Relaxed surfaces of HfSi (Pnma)

Miller indices refer to the conventional cell with roughly a = 6.9 Å, b = 3.8 Å, c = 5.2 Å. A slab's termination, or an adsorbate's site, needn't be the most stable one. Unless it was free, the lattice is the bulk crystal's, which may come from another functional.

A (210) slab with OH added as an adsorbate (HHf12OSi12), relaxed in RPBE with the first 12 atoms held:
26
Lattice="5.2796 0 0 0 10.3204 0 0 0 20.9771" pbc="T T F"
Si 4.518 4.641 6.137
Si 3.401 9.801 6.137
Hf 3.293 2.143 6.542
Hf 4.627 7.303 6.542
Si 0.709 2.808 6.833
Si 1.931 7.968 6.833
Hf 0.678 0.076 6.993
Hf 1.962 5.236 6.993
Si 4.586 1.835 8.812
Si 3.334 6.996 8.812
Hf 4.633 4.555 8.991
Hf 3.287 9.715 8.991
Hf 2.004 2.466 9.474
Hf 0.639 7.627 9.462
Si 1.934 5.182 9.647
Si 0.714 0.041 9.739
Hf 4.6 1.829 11.489
Hf 3.286 6.965 11.464
Si 3.33 4.244 11.635
Si 4.555 9.396 11.606
Hf 0.631 4.886 11.905
Si 1.877 2.438 12.285
Si 0.684 7.52 12.29
Hf 1.992 10.017 12.337
O 2.103 9.977 14.279
H 2.061 9.376 15.032

A (210) slab with OH added as an adsorbate (HHf12OSi12), relaxed in RPBE with the first 12 atoms held:
26
Lattice="5.2796 0 0 0 10.3204 0 0 0 20.9771" pbc="T T F"
Si 4.518 4.641 6.137
Si 3.401 9.801 6.137
Hf 3.293 2.143 6.542
Hf 4.627 7.303 6.542
Si 0.709 2.808 6.833
Si 1.931 7.968 6.833
Hf 0.678 0.076 6.993
Hf 1.962 5.236 6.993
Si 4.586 1.835 8.812
Si 3.334 6.996 8.812
Hf 4.633 4.555 8.991
Hf 3.287 9.715 8.991
Hf 1.971 2.453 9.461
Hf 0.657 7.61 9.479
Si 0.705 0.007 9.646
Si 1.922 5.186 9.667
Si 3.267 4.079 11.428
Hf 4.605 1.742 11.478
Hf 3.443 6.837 11.609
Si 4.622 9.347 11.671
Hf 2.041 10.069 11.891
Hf 0.586 4.885 12.021
Si 0.982 7.637 12.22
Si 1.848 2.381 12.364
O 4.43 5.782 13.408
H 3.823 5.134 13.813
